Relaxed structures from a DFT study of Si substituting for Al at the coincidence interface of NiAl(110) with O-terminated α-quartz SiO2(0001)

They can include metastable forms and reference structures, such as a clean host or a free molecule. Learned potentials proposed many of the starting structures, and made any amorphous part.

A periodic cell (Al91Ni92O96Si41), relaxed in r2SCAN with the first 54 atoms held:
320
Lattice="8.5906 0 0 0 20.2483 0 -0.2055 -1.1179 22.9978" pbc="T T T"
Al 0.323 1.729 0.011
Al 5.979 9.548 0.025
Al 0.394 13.598 -0.001
Ni 4.376 11.595 0.145
Ni 4.623 15.631 0.084
Ni 7.573 15.771 0.084
Al 6.074 5.73 0.183
Ni 1.766 19.882 0.2
Ni 4.412 19.917 0.238
Ni 7.407 20.069 0.189
Ni 7.306 3.6 0.286
Ni 2.131 4.267 0.263
Ni 1.568 7.398 0.301
Ni 7.726 11.599 0.334
Ni 4.506 3.777 0.377
Ni 7.671 7.635 0.387
Ni 3.167 9.546 0.438
Ni 1.755 11.624 0.533
O 2.204 10.683 20.132
Si 1.721 12.199 20.113
Si 6.151 -0.818 20.418
Si 1.805 7.101 20.401
Si 5.924 9.851 20.381
Si 6.051 14.707 20.443
Si 1.688 17.089 20.406
Si 5.831 4.633 20.533
Si 1.35 2.234 20.606
O 5.475 0.411 21.19
O 1.165 8.38 21.202
O 6.087 8.532 21.294
O 2.344 15.921 21.348
O 1.01 3.581 21.419
O 5.422 11.062 21.354
O 6.557 13.489 21.383
O 5.229 15.69 21.448
O 6.41 18.176 21.432
O 2.326 6.003 21.451
Al 2.36 9.73 21.535
O 0.728 17.831 21.503
O 6.87 3.853 21.569
O 1.46 12.817 21.64
O 1.416 0.973 21.668
O 4.889 5.296 21.715
Al -0.101 4.444 22.546
Al 3.287 5 22.596
Al 5.874 12.322 22.563
Al 5.809 16.915 22.613
Al 5.644 0.659 22.918
Al 0.334 8.46 22.94
Al 3.006 16.685 22.894
Al 0.069 16.781 22.876
Al 2.833 0.674 22.972
Al 2.891 12.56 22.989
Ni 1.487 14.754 22.977
Ni 4.697 13.742 1.829
Ni 4.66 17.799 1.837
Ni 7.373 17.819 1.772
Ni 7.423 13.745 1.923
Al 3.175 15.755 1.949
Ni 1.733 17.775 1.906
Ni 7.418 1.662 1.995
Al 0.361 3.668 2.025
Al 0.323 15.745 1.976
Al 6.055 15.769 1.985
Al 0.266 19.829 2.034
Al 6 19.872 2.049
Ni 1.72 1.567 2.051
Ni 4.563 1.621 2.057
Ni 4.494 5.682 2.068
Ni 7.554 5.667 2.068
Al 3.195 7.747 2.059
Al 6.004 7.661 2.083
Ni 7.478 9.673 2.057
Al 6.046 11.722 2.071
Ni 1.755 13.719 2.101
Al 3.122 19.821 2.114
Al 3.113 3.608 2.246
Al 6 3.678 2.198
Ni 1.761 5.713 2.181
Ni 4.718 9.722 2.191
Al 0.371 7.718 2.266
Ni 1.692 9.74 2.318
Al 0.281 11.735 2.321
Al 3.267 11.707 2.253
Al 0.259 17.787 3.923
Al 3.183 17.791 3.943
Ni 1.746 15.771 3.969
Ni 4.62 15.795 4.001
Ni 7.447 15.774 4.02
Al 6.034 17.808 3.965
Ni 1.677 19.828 4.049
Ni 4.6 19.826 4.038
Ni 7.451 19.833 4.041
Al 0.275 1.618 4.059
Al 3.135 1.606 4.109
Al 6.031 1.622 4.083
Ni 7.494 3.646 4.101
Al 0.313 5.673 4.143
Al 6.029 5.663 4.107
Ni 4.606 7.678 4.084
Ni 7.438 7.672 4.107
Al 0.29 13.775 4.121
Al 3.217 13.77 4.089
Al 6.028 13.773 4.061
Ni 1.676 3.643 4.167
Ni 4.584 3.641 4.158
Al 3.158 5.674 4.162
Ni 1.794 7.712 4.17
Al 0.282 9.727 4.219
Al 3.212 9.723 4.205
Al 6.064 9.714 4.163
Ni 1.77 11.74 4.244
Ni 4.662 11.737 4.219
Ni 7.419 11.771 4.226
Ni 1.71 17.837 5.884
Al 3.133 15.795 6.048
Ni 4.578 17.837 6.004
Ni 7.471 17.793 6.006
Al 6.036 19.847 6.043
Al 3.131 19.864 6.037
Ni 1.66 1.626 6.126
Ni 7.483 1.632 6.131
Ni 4.601 1.66 6.089
Ni 7.485 5.688 6.142
Al 6.025 7.69 6.134
Al 0.352 15.787 6.062
Al 6.022 15.801 6.081
Al 0.277 19.842 6.068
Al 0.302 3.674 6.201
Al 3.11 3.659 6.152
Al 6.061 3.654 6.155
Ni 1.712 5.716 6.176
Ni 4.597 5.653 6.154
Al 0.304 7.723 6.16
Al 3.193 7.709 6.159
Ni 4.635 9.729 6.227
Ni 7.455 9.731 6.179
Ni 1.738 9.759 6.224
Al 3.203 11.757 6.226
Ni 1.763 13.751 6.151
Ni 4.609 13.787 6.174
Ni 7.456 13.797 6.196
Al 0.287 11.768 6.254
Al 6.048 11.785 6.255
Al 3.069 17.855 7.926
Ni 4.56 -0.389 7.994
Al 3.131 1.638 8.031
Al 0.359 17.828 7.971
Al 5.995 17.824 8.017
Ni 1.686 -0.359 8.138
Al 6.026 1.592 8.08
Ni 4.527 3.651 8.122
Al 6.078 5.673 8.106
Ni 1.778 7.735 8.133
Ni 7.434 7.73 8.128
Ni 7.594 15.824 8.055
Ni 4.454 15.854 8.071
Ni 7.472 19.851 8.081
Al 0.283 1.635 8.204
Ni 7.533 3.662 8.231
Al 0.277 5.731 8.223
Al 3.143 5.685 8.15
Ni 4.6 7.698 8.162
Al 0.278 9.749 8.208
Al 3.185 9.729 8.197
Al 6.066 9.753 8.181
Al 0.362 13.793 8.181
Al 3.207 13.773 8.214
Ni 1.716 3.663 8.317
Ni 1.787 11.778 8.274
Ni 4.626 11.756 8.277
Al 5.958 13.9 8.28
Ni 1.794 15.768 8.336
Ni 7.388 11.849 8.376
Ni 6.038 15.965 9.844
Ni 4.424 17.896 9.807
Ni 7.485 17.908 9.801
Ni 4.541 1.604 9.927
Si 3.249 -0.368 9.98
Ni 1.859 1.563 10.019
Ni 7.332 1.683 10.043
Al 5.962 3.639 10.046
Ni 1.746 5.681 10.035
Ni 4.662 5.731 9.959
Ni 4.665 9.682 10.031
Ni 7.499 13.896 9.995
Ni 1.72 17.986 9.994
Ni 5.931 -0.453 10.141
Ni 7.395 5.627 10.144
Ni 0.31 7.665 10.056
Ni 7.44 9.648 10.104
Ni 1.715 9.741 10.058
Ni 1.8 13.705 10.135
Al 6.082 7.698 10.226
Al 0.301 11.799 10.334
Al 0.269 15.999 10.284
Al 0.037 -0.32 10.392
Al 3.127 7.704 10.414
Al 3.241 11.653 10.355
Al 3.297 15.882 10.412
Al 3.235 3.702 10.466
Al 0.373 3.581 10.59
Al 6.028 11.786 10.568
O 4.548 12.385 11.629
O 7.623 11.3 11.69
O 3.119 14.573 11.672
Al 5.998 17.692 11.679
O 0.065 15.336 11.922
Al 5.597 1.006 11.996
O 3.63 4.126 12.244
Al 0.926 7.999 12.214
O 0.22 -0.394 12.306
O 0.635 4.159 12.298
Al 5.261 5.366 12.281
O 7.068 5.576 12.296
O 2.754 7.945 12.292
Al 1.347 18.442 12.261
O 4.465 17.277 12.463
Si 3.911 13.532 12.663
O 7.062 1.504 12.798
O 7.115 17.315 12.956
O 4.405 1.679 13.066
O 0.443 9.404 13.083
O 2.665 19.159 13.109
Si 8.344 5.158 13.176
O 4.972 6.818 13.153
Si 8.133 10.71 13.17
Si 8.147 16.137 13.209
Si 8.23 0.648 13.45
Si 4.001 3.136 13.488
Si 3.815 7.806 13.539
O 5.081 14.304 13.49
Si 3.932 18.31 13.562
O 0.625 6.581 13.689
O 2.928 12.72 13.7
O 0.929 17.125 13.659
O 0.39 11.936 13.818
O 5.296 4.135 13.923
O 5.181 19.33 13.862
O 0.789 1.637 13.99
O 4.412 9.244 13.987
O 6.79 10.386 13.985
O 7.554 15.08 14.293
O 7.789 4.57 14.596
O 7.624 -0.238 14.682
O 2.933 3.064 14.689
Si 1.745 12.152 14.686
O 2.978 7.162 14.765
Si 6.077 14.557 14.762
Si 5.703 9.626 14.885
O 3.382 17.453 14.852
Si 1.797 17.267 15.105
Si 6.131 -0.648 15.154
Si 1.747 2.076 15.201
Si 6.308 4.372 15.213
Si 1.449 6.918 15.161
O 2.036 10.737 15.442
O 6.201 13.139 15.52
O 6.296 8.281 15.574
O 0.937 8.292 15.84
O 1.486 13.244 15.846
O 5.497 15.661 15.794
O 1.478 15.871 15.781
O 2.281 0.723 15.886
O 1.227 18.506 15.949
O 5.446 0.559 15.97
O 5.823 5.685 16.004
O 5.281 10.672 16.028
O 6.151 18.26 16.019
O 6.218 3.078 16.137
O 1.396 5.639 16.123
O 0.983 2.97 16.317
Si 1.551 9.645 16.55
Si 6.057 7.138 16.689
Si 5.724 12.089 16.653
Si 1.536 14.581 16.731
Si 1.759 -0.479 16.823
Si 5.791 16.898 16.797
Si 5.692 1.792 16.964
Si 1.247 4.351 17.105
O 2.84 9.239 17.428
O 4.407 12.6 17.422
O 0.379 10.241 17.494
O 7.394 7.027 17.601
O 4.774 7.484 17.598
O 2.911 14.702 17.568
O 0.521 0.023 17.717
O 4.288 2.168 17.674
O 6.948 11.914 17.67
O 0.23 14.627 17.682
O 7.124 16.629 17.668
O 4.47 17.098 17.72
O 3.036 19.324 17.684
O 6.818 1.384 18.023
O 2.599 4.203 18.017
O -0.096 4.616 17.977
Si 3.872 8.532 18.442
Si 3.853 13.719 18.433
Si 8.06 11.119 18.511
Si 8.181 15.824 18.564
Si 3.9 18.333 18.61
Si 8.084 0.713 18.745
Si 7.958 5.974 18.687
Si 3.616 3.157 18.754
O 0.837 16.716 19.083
O 4.816 9.597 19.201
O 0.362 12.259 19.25
O 5.122 14.401 19.153
O 5.214 19.066 19.157
O 0.649 6.575 19.429
O 0.214 1.931 19.519
O 4.856 3.885 19.506
O 3.053 7.682 19.556
O 7.329 10.198 19.622
O 2.909 13.119 19.574
O 6.747 5.652 19.702
O 7.599 -0.406 19.794
O 2.78 2.329 19.856
O 7.429 15.334 19.892
O 2.961 17.923 19.854

A periodic cell (Al91Ni92O96Si41), relaxed in r2SCAN with the first 54 atoms held:
320
Lattice="8.5906 0 0 0 20.2483 0 -0.2055 -1.1179 22.9978" pbc="T T T"
Al 0.323 1.729 0.011
Al 5.979 9.548 0.025
Al 0.394 13.598 -0.001
Ni 4.376 11.595 0.145
Ni 4.623 15.631 0.084
Ni 7.573 15.771 0.084
Al 6.074 5.73 0.183
Ni 1.766 19.882 0.2
Ni 4.412 19.917 0.238
Ni 7.407 20.069 0.189
Ni 7.306 3.6 0.286
Ni 2.131 4.267 0.263
Ni 1.568 7.398 0.301
Ni 7.726 11.599 0.334
Ni 4.506 3.777 0.377
Ni 7.671 7.635 0.387
Ni 3.167 9.546 0.438
Ni 1.755 11.624 0.533
O 2.204 10.683 20.132
Si 1.721 12.199 20.113
Si 6.151 -0.818 20.418
Si 1.805 7.101 20.401
Si 5.924 9.851 20.381
Si 6.051 14.707 20.443
Si 1.688 17.089 20.406
Si 5.831 4.633 20.533
Si 1.35 2.234 20.606
O 5.475 0.411 21.19
O 1.165 8.38 21.202
O 6.087 8.532 21.294
O 2.344 15.921 21.348
O 1.01 3.581 21.419
O 5.422 11.062 21.354
O 6.557 13.489 21.383
O 5.229 15.69 21.448
O 6.41 18.176 21.432
O 2.326 6.003 21.451
Al 2.36 9.73 21.535
O 0.728 17.831 21.503
O 6.87 3.853 21.569
O 1.46 12.817 21.64
O 1.416 0.973 21.668
O 4.889 5.296 21.715
Al -0.101 4.444 22.546
Al 3.287 5 22.596
Al 5.874 12.322 22.563
Al 5.809 16.915 22.613
Al 5.644 0.659 22.918
Al 0.334 8.46 22.94
Al 3.006 16.685 22.894
Al 0.069 16.781 22.876
Al 2.833 0.674 22.972
Al 2.891 12.56 22.989
Ni 1.487 14.754 22.977
Ni 4.698 13.733 1.827
Ni 4.663 17.79 1.838
Ni 7.375 17.811 1.769
Ni 7.427 13.736 1.921
Al 3.174 15.744 1.94
Ni 1.735 17.769 1.904
Ni 7.424 1.648 2.013
Al 0.361 3.652 2.035
Al 0.327 15.734 1.968
Al 6.06 15.758 1.975
Al 0.266 19.821 2.048
Ni 1.719 1.556 2.071
Ni 4.571 1.606 2.083
Ni 4.498 5.672 2.065
Ni 7.557 5.651 2.064
Al 6.009 7.648 2.082
Al 3.2 7.734 2.053
Ni 7.481 9.662 2.058
Al 6.047 11.709 2.067
Ni 1.757 13.706 2.098
Al 3.126 19.814 2.122
Al 6.006 19.863 2.063
Al 3.118 3.59 2.25
Al 6.004 3.657 2.204
Ni 1.767 5.701 2.181
Ni 4.723 9.706 2.191
Al 3.269 11.685 2.25
Al 0.372 7.697 2.266
Ni 1.692 9.719 2.311
Al 0.284 11.715 2.318
Al 0.265 17.766 3.917
Al 3.19 17.764 3.935
Al 6.034 13.742 4.048
Ni 1.752 15.743 3.953
Ni 7.456 15.748 4.002
Ni 4.625 15.762 3.975
Al 6.043 17.785 3.964
Al 0.287 1.589 4.106
Al 3.143 1.577 4.141
Al 6.03 1.59 4.128
Ni 7.492 3.608 4.121
Al 0.314 5.639 4.142
Al 6.038 5.631 4.107
Ni 7.442 7.645 4.104
Ni 4.612 7.651 4.077
Al 0.297 13.745 4.112
Al 3.22 13.74 4.079
Ni 1.685 19.801 4.068
Ni 4.607 19.796 4.061
Ni 7.457 19.814 4.078
Ni 1.681 3.612 4.169
Ni 4.598 3.608 4.168
Al 3.167 5.642 4.16
Ni 1.8 7.678 4.166
Al 0.289 9.696 4.216
Al 3.214 9.691 4.199
Al 6.069 9.684 4.161
Ni 1.776 11.712 4.24
Ni 4.665 11.707 4.217
Ni 7.424 11.739 4.218
Ni 1.721 17.783 5.87
Al 0.357 15.745 6.043
Al 3.141 15.752 6.03
Ni 4.579 17.791 5.995
Ni 7.49 17.761 5.989
Al 3.126 3.621 6.143
Ni 4.622 5.599 6.146
Ni 7.488 5.634 6.143
Al 6.035 7.641 6.13
Ni 1.77 13.711 6.149
Al 6.037 15.759 6.05
Al 0.305 19.808 6.114
Al 3.138 19.803 6.058
Al 6.028 19.813 6.095
Ni 1.724 1.582 6.238
Ni 4.565 1.603 6.195
Ni 7.486 1.571 6.189
Al 0.302 3.615 6.212
Al 6.066 3.586 6.194
Ni 1.711 5.657 6.173
Al 0.31 7.671 6.156
Al 3.202 7.656 6.151
Ni 1.749 9.706 6.218
Ni 4.638 9.676 6.218
Ni 7.464 9.686 6.178
Al 0.298 11.717 6.244
Al 3.21 11.71 6.219
Al 6.054 11.734 6.244
Ni 4.616 13.744 6.152
Ni 7.465 13.746 6.173
Al 3.084 17.799 7.942
Ni 4.49 15.795 8.025
Ni 7.594 15.77 8.027
Al 0.371 17.786 7.954
Al 6.026 17.779 7.972
Si 3.149 1.58 8.074
Ni 4.48 3.537 8.146
Al 3.166 5.627 8.127
Al 6.081 5.601 8.108
Ni 1.792 7.674 8.125
Ni 7.443 7.66 8.123
Ni 4.492 19.844 8.069
Ni 7.487 19.788 8.135
Ni 1.781 -0.366 8.226
Al 6.072 1.518 8.186
Al 0.274 1.572 8.249
Al 0.292 5.672 8.229
Ni 4.61 7.643 8.152
Al 0.29 9.686 8.197
Al 3.195 9.672 8.193
Al 6.076 9.689 8.171
Al 0.367 13.729 8.158
Al 3.22 13.723 8.196
Al 5.966 13.832 8.239
Ni 1.765 3.578 8.267
Ni 7.578 3.599 8.292
Ni 1.8 11.72 8.263
Ni 4.635 11.698 8.266
Ni 1.785 15.708 8.284
Ni 7.398 11.77 8.354
Ni 6.076 15.852 9.839
Ni 4.531 17.762 9.761
Ni 7.485 17.841 9.792
Ni 4.485 1.581 9.936
Ni 7.497 13.816 9.946
Ni 1.699 17.814 9.947
Ni 1.903 1.593 9.991
Al 5.953 3.594 10.048
Ni 1.8 5.641 10.014
Ni 4.656 5.687 9.961
Ni 4.683 9.639 10.022
Ni 7.388 5.585 10.14
Ni 0.331 7.618 10.054
Ni 7.458 9.589 10.091
Ni 1.716 9.704 10.051
Ni 1.8 13.649 10.107
Ni 5.913 19.725 10.145
Ni 7.421 1.668 10.196
Al 6.084 7.652 10.216
Al 0.18 -0.384 10.316
Al 3.259 11.611 10.347
Al 0.305 11.749 10.323
Al 3.298 15.808 10.346
Al 0.249 15.871 10.301
Al 3.138 7.671 10.412
Al 3.252 3.686 10.534
Al 3.304 19.728 10.52
Al 0.426 3.595 10.597
Al 6.045 11.725 10.569
O 4.571 12.345 11.624
O 3.155 14.536 11.647
O 7.633 11.312 11.701
Al 5.995 17.515 11.651
Al 5.538 0.97 11.992
O 0.186 15.339 12.004
Al 0.94 8.042 12.2
Al 1.354 18.346 12.169
O 0.33 -0.434 12.298
O 3.651 4.139 12.294
O 0.655 4.183 12.308
Al 5.269 5.392 12.285
O 7.076 5.577 12.295
O 2.768 7.96 12.287
O 7.165 1.458 12.494
O 2.914 19.195 12.524
Si 3.946 13.51 12.647
O 4.604 17.159 12.682
O 7.225 17.377 12.88
O 4.995 6.856 13.147
O 0.467 9.434 13.095
O 4.548 1.74 13.188
Si 8.359 5.184 13.175
Si 8.151 10.737 13.18
Si 8.198 16.176 13.222
Si 8.282 0.671 13.331
Si 4.019 18.416 13.439
Si 4.042 3.18 13.548
Si 3.831 7.835 13.534
O 5.128 14.278 13.47
O 0.632 6.608 13.685
O 2.961 12.718 13.7
O 0.981 17.226 13.67
O 0.406 11.968 13.824
O 5.215 19.492 13.752
O 0.787 1.704 13.912
O 5.303 4.208 13.975
O 4.423 9.274 13.987
O 6.812 10.41 13.998
O 7.561 15.177 14.334
O 7.612 -0.108 14.601
O 7.811 4.593 14.601
O 2.938 3.065 14.712
Si 1.766 12.181 14.686
O 2.993 7.187 14.759
Si 6.082 14.602 14.757
O 3.276 17.922 14.796
Si 5.71 9.664 14.889
Si 6.145 -0.573 15.089
Si 1.799 17.38 15.13
Si 1.72 2.093 15.169
Si 6.34 4.411 15.244
Si 1.462 6.941 15.151
O 2.038 10.77 15.457
O 6.296 8.324 15.596
O 6.235 13.208 15.552
O 1.706 15.908 15.696
O 2.199 0.688 15.803
O 0.947 8.311 15.838
O 1.521 13.297 15.829
O 5.447 15.718 15.753
O 6.173 18.28 15.868
O 5.458 0.567 15.992
O 5.28 10.73 16.011
O 6.239 3.09 16.134
O 1.412 5.653 16.103
O 5.872 5.716 16.05
O 1.127 18.483 16.078
O 0.973 2.979 16.303
Si 1.546 9.668 16.553
Si 6.068 7.183 16.714
Si 5.725 12.138 16.654
Si 1.573 14.647 16.694
Si 5.767 16.973 16.731
Si 1.694 -0.438 16.846
Si 5.674 1.825 16.968
Si 1.235 4.37 17.085
O 2.83 9.264 17.44
O 4.393 12.652 17.397
O 0.361 10.26 17.483
O 0.205 14.768 17.546
O 4.251 2.213 17.629
O 7.396 7.092 17.642
O 4.763 7.503 17.597
O 2.883 14.74 17.628
O 4.415 17.228 17.593
O 2.969 -0.816 17.744
O 0.451 0.125 17.684
O 6.929 11.939 17.692
O 7.059 16.714 17.67
O -0.122 4.649 17.931
O 2.569 4.223 18.024
O 6.749 1.437 18.086
Si 3.863 8.549 18.445
Si 3.842 13.736 18.446
Si 8.053 11.137 18.512
Si 8.146 15.887 18.526
Si 3.871 18.393 18.59
Si 3.597 3.178 18.746
Si 7.952 5.993 18.685
Si 8.037 0.761 18.764
O 0.806 16.747 19.088
O 4.816 9.606 19.201
O 0.372 12.279 19.232
O 5.109 14.42 19.159
O 5.204 19.073 19.156
O 0.654 6.557 19.434
O 0.185 1.959 19.542
O 4.843 3.889 19.506
O 3.048 7.69 19.555
O 7.33 10.212 19.625
O 2.925 13.104 19.587
O 6.742 5.647 19.694
O 7.592 -0.401 19.783
O 2.768 2.323 19.833
O 7.419 15.314 19.836
O 2.963 17.903 19.826

A periodic cell (Al91Ni92O96Si41), relaxed in r2SCAN with the first 54 atoms held:
320
Lattice="8.5906 0 0 0 20.2483 0 -0.2055 -1.1179 22.9978" pbc="T T T"
Al 0.323 1.729 0.011
Al 5.979 9.548 0.025
Al 0.394 13.598 -0.001
Ni 4.376 11.595 0.145
Ni 4.623 15.631 0.084
Ni 7.573 15.771 0.084
Al 6.074 5.73 0.183
Ni 1.766 19.882 0.2
Ni 4.412 19.917 0.238
Ni 7.407 20.069 0.189
Ni 7.306 3.6 0.286
Ni 2.131 4.267 0.263
Ni 1.568 7.398 0.301
Ni 7.726 11.599 0.334
Ni 4.506 3.777 0.377
Ni 7.671 7.635 0.387
Ni 3.167 9.546 0.438
Ni 1.755 11.624 0.533
O 2.204 10.683 20.132
Si 1.721 12.199 20.113
Si 6.151 -0.818 20.418
Si 1.805 7.101 20.401
Si 5.924 9.851 20.381
Si 6.051 14.707 20.443
Si 1.688 17.089 20.406
Si 5.831 4.633 20.533
Si 1.35 2.234 20.606
O 5.475 0.411 21.19
O 1.165 8.38 21.202
O 6.087 8.532 21.294
O 2.344 15.921 21.348
O 1.01 3.581 21.419
O 5.422 11.062 21.354
O 6.557 13.489 21.383
O 5.229 15.69 21.448
O 6.41 18.176 21.432
O 2.326 6.003 21.451
Al 2.36 9.73 21.535
O 0.728 17.831 21.503
O 6.87 3.853 21.569
O 1.46 12.817 21.64
O 1.416 0.973 21.668
O 4.889 5.296 21.715
Al -0.101 4.444 22.546
Al 3.287 5 22.596
Al 5.874 12.322 22.563
Al 5.809 16.915 22.613
Al 5.644 0.659 22.918
Al 0.334 8.46 22.94
Al 3.006 16.685 22.894
Al 0.069 16.781 22.876
Al 2.833 0.674 22.972
Al 2.891 12.56 22.989
Ni 1.487 14.754 22.977
Ni 4.7 13.733 1.822
Ni 4.661 17.792 1.845
Ni 7.375 17.814 1.776
Ni 7.426 13.739 1.92
Al 3.176 15.747 1.942
Ni 1.737 17.771 1.908
Ni 7.422 1.651 2.007
Al 0.363 3.656 2.033
Al 0.325 15.74 1.971
Al 6.058 15.763 1.98
Al 0.267 19.821 2.049
Ni 1.72 1.558 2.065
Ni 4.57 1.611 2.073
Ni 4.498 5.674 2.067
Ni 7.558 5.654 2.065
Al 3.2 7.736 2.056
Al 6.009 7.651 2.084
Ni 7.481 9.664 2.057
Al 6.047 11.712 2.067
Ni 1.756 13.71 2.095
Al 3.127 19.816 2.124
Al 6.003 19.863 2.065
Al 3.117 3.595 2.25
Al 6.003 3.663 2.202
Ni 1.768 5.703 2.183
Ni 4.723 9.71 2.191
Al 3.27 11.69 2.248
Al 0.373 7.702 2.266
Ni 1.692 9.724 2.313
Al 0.283 11.721 2.318
Al 0.275 17.773 3.933
Al 3.19 17.776 3.947
Al 6.034 13.754 4.05
Ni 1.754 15.752 3.952
Ni 4.624 15.775 3.984
Ni 7.45 15.764 4.01
Al 6.032 17.793 3.985
Al 0.278 1.595 4.091
Al 3.144 1.589 4.131
Al 6.038 1.597 4.112
Ni 7.495 3.623 4.112
Al 0.319 5.648 4.144
Al 6.036 5.64 4.108
Ni 4.61 7.656 4.082
Ni 7.444 7.652 4.106
Al 3.222 13.747 4.071
Al 0.294 13.756 4.109
Ni 1.687 19.813 4.073
Ni 4.604 19.809 4.07
Ni 7.453 19.807 4.075
Ni 1.682 3.617 4.176
Ni 4.595 3.618 4.166
Al 3.166 5.647 4.167
Ni 1.801 7.686 4.17
Al 0.289 9.704 4.217
Al 3.215 9.699 4.2
Al 6.069 9.691 4.161
Ni 1.776 11.72 4.236
Ni 4.667 11.715 4.212
Ni 7.423 11.748 4.218
Ni 1.758 17.808 5.921
Al 0.358 15.757 6.036
Al 3.135 15.754 6.015
Ni 7.493 17.767 5.998
Ni 4.611 1.613 6.137
Ni 7.491 5.653 6.139
Al 6.034 7.656 6.131
Ni 1.77 13.72 6.138
Ni 4.613 13.761 6.15
Al 6.032 15.777 6.064
Ni 4.528 17.807 6.071
Al 0.295 19.817 6.108
Al 3.135 19.844 6.064
Al 6.03 19.808 6.098
Ni 1.682 1.595 6.17
Ni 7.481 1.583 6.184
Al 0.301 3.63 6.212
Al 3.127 3.618 6.165
Al 6.072 3.605 6.178
Ni 4.616 5.611 6.154
Ni 1.715 5.668 6.183
Al 0.313 7.686 6.158
Al 3.201 7.669 6.156
Ni 1.749 9.722 6.219
Ni 4.64 9.692 6.218
Ni 7.463 9.701 6.178
Al 0.297 11.732 6.242
Al 3.212 11.724 6.216
Al 6.053 11.752 6.243
Ni 7.466 13.763 6.178
Al 0.371 17.783 7.949
Si 3.048 17.802 7.921
Ni 4.437 15.849 8.018
Ni 7.62 15.776 8.035
Al 6.062 17.775 8.01
Al 3.153 1.589 8.094
Ni 4.549 3.6 8.139
Al 3.163 5.643 8.143
Al 6.089 5.628 8.109
Ni 1.792 7.692 8.131
Ni 7.444 7.684 8.123
Ni 4.488 19.747 8.057
Ni 7.495 19.797 8.14
Al 6.037 1.507 8.16
Al 0.297 1.578 8.233
Al 0.284 5.691 8.229
Ni 4.611 7.66 8.155
Al 0.289 9.707 8.199
Al 3.196 9.69 8.192
Al 6.076 9.71 8.171
Al 0.38 13.749 8.155
Al 3.22 13.737 8.192
Al 5.955 13.87 8.236
Ni 1.769 19.807 8.204
Ni 1.726 3.631 8.297
Ni 7.549 3.606 8.269
Ni 1.801 11.736 8.26
Ni 4.638 11.72 8.266
Ni 1.819 15.748 8.277
Ni 7.395 11.797 8.352
Ni 4.429 17.775 9.699
Ni 6.056 15.896 9.809
Ni 7.551 17.848 9.807
Ni 7.492 13.834 9.937
Ni 1.746 17.814 9.922
Ni 1.848 1.586 10.047
Ni 4.552 1.583 9.993
Ni 1.78 5.656 10.027
Ni 4.671 5.7 9.963
Ni 4.682 9.652 10.022
Ni 7.388 1.642 10.145
Al 5.971 3.6 10.07
Ni 7.396 5.596 10.144
Ni 0.325 7.637 10.056
Ni 7.455 9.612 10.094
Ni 1.719 9.715 10.051
Ni 1.805 13.665 10.102
Ni 5.91 19.701 10.149
Al 6.09 7.668 10.219
Al 0.179 -0.362 10.325
Al 3.259 11.622 10.345
Al 0.307 11.767 10.321
Al 0.276 15.866 10.294
Al 3.143 7.68 10.412
Al 3.321 15.789 10.376
Al 3.305 -0.47 10.521
Al 3.25 3.672 10.492
Al 0.4 3.588 10.602
Al 6.046 11.741 10.565
O 4.574 12.346 11.628
Al 5.978 17.537 11.608
O 7.639 11.314 11.697
O 3.154 14.531 11.671
O 0.191 15.344 11.998
Al 5.552 0.908 12.056
Al 0.942 8.039 12.202
Al 1.365 18.348 12.153
O 0.334 -0.438 12.301
O 3.642 4.135 12.264
O 0.649 4.184 12.307
Al 5.271 5.395 12.283
O 7.078 5.593 12.298
O 2.77 7.96 12.288
O 2.918 19.207 12.521
O 7.142 1.438 12.586
Si 3.95 13.501 12.66
O 4.606 17.171 12.664
O 7.219 17.383 12.837
O 0.472 9.435 13.094
O 4.5 1.726 13.169
Si 8.357 5.187 13.177
O 4.99 6.85 13.157
Si 8.155 10.737 13.176
Si 8.191 16.19 13.204
Si 8.291 0.648 13.36
Si 4.026 18.425 13.428
Si 4.026 3.178 13.522
Si 3.83 7.836 13.538
O 5.131 14.274 13.478
O 0.634 6.608 13.688
O 2.968 12.705 13.711
O 0.978 17.236 13.659
O 5.232 19.505 13.735
O 0.409 11.968 13.824
O 0.801 1.685 13.922
O 5.299 4.196 13.95
O 4.424 9.275 13.986
O 6.814 10.408 13.992
O 7.556 15.2 14.326
O 7.646 -0.159 14.629
O 7.803 4.593 14.598
O 2.934 3.08 14.702
Si 1.765 12.178 14.691
O 2.99 7.194 14.765
Si 6.089 14.602 14.76
O 3.283 17.924 14.781
Si 5.712 9.665 14.886
Si 6.157 -0.583 15.089
Si 1.804 17.384 15.117
Si 1.732 2.095 15.173
Si 6.327 4.409 15.228
Si 1.46 6.942 15.156
O 2.035 10.769 15.464
O 6.259 13.206 15.549
O 6.295 8.326 15.596
O 1.712 15.911 15.683
O 2.22 0.696 15.815
O 0.942 8.31 15.844
O 1.519 13.3 15.828
O 5.445 15.702 15.766
O 6.144 18.265 15.857
O 5.471 0.566 15.979
O 5.855 5.716 16.03
O 5.285 10.735 16.006
O 6.227 3.094 16.127
O 1.411 5.653 16.107
O 1.141 18.486 16.073
O 0.977 2.978 16.303
Si 1.544 9.665 16.558
Si 6.063 7.177 16.706
Si 5.732 12.142 16.65
Si 1.573 14.653 16.687
Si 5.76 16.964 16.736
Si 1.705 -0.436 16.847
Si 5.678 1.823 16.961
Si 1.239 4.368 17.087
O 2.83 9.261 17.442
O 4.398 12.664 17.384
O 0.36 10.259 17.489
O 0.203 14.779 17.535
O 4.256 2.202 17.632
O 7.393 7.075 17.63
O 4.763 7.499 17.597
O 2.879 14.744 17.627
O 4.411 17.218 17.602
O 2.978 -0.818 17.745
O 0.461 0.121 17.686
O 6.927 11.939 17.697
O 7.058 16.724 17.67
O -0.115 4.642 17.939
O 2.577 4.219 18.02
O 6.759 1.436 18.072
Si 3.864 8.546 18.446
Si 3.842 13.739 18.441
Si 8.052 11.137 18.515
Si 8.145 15.891 18.523
Si 3.872 18.389 18.594
Si 3.602 3.172 18.745
Si 7.954 5.988 18.684
Si 8.041 0.759 18.76
O 0.806 16.749 19.088
O 4.817 9.604 19.2
O 0.371 12.281 19.234
O 5.107 14.421 19.16
O 5.207 19.069 19.155
O 0.653 6.563 19.431
O 0.186 1.958 19.541
O 4.847 3.885 19.506
O 3.05 7.688 19.557
O 7.331 10.211 19.629
O 2.925 13.1 19.579
O 6.743 5.647 19.694
O 7.591 -0.4 19.781
O 2.768 2.323 19.833
O 7.418 15.313 19.831
O 2.962 17.905 19.831
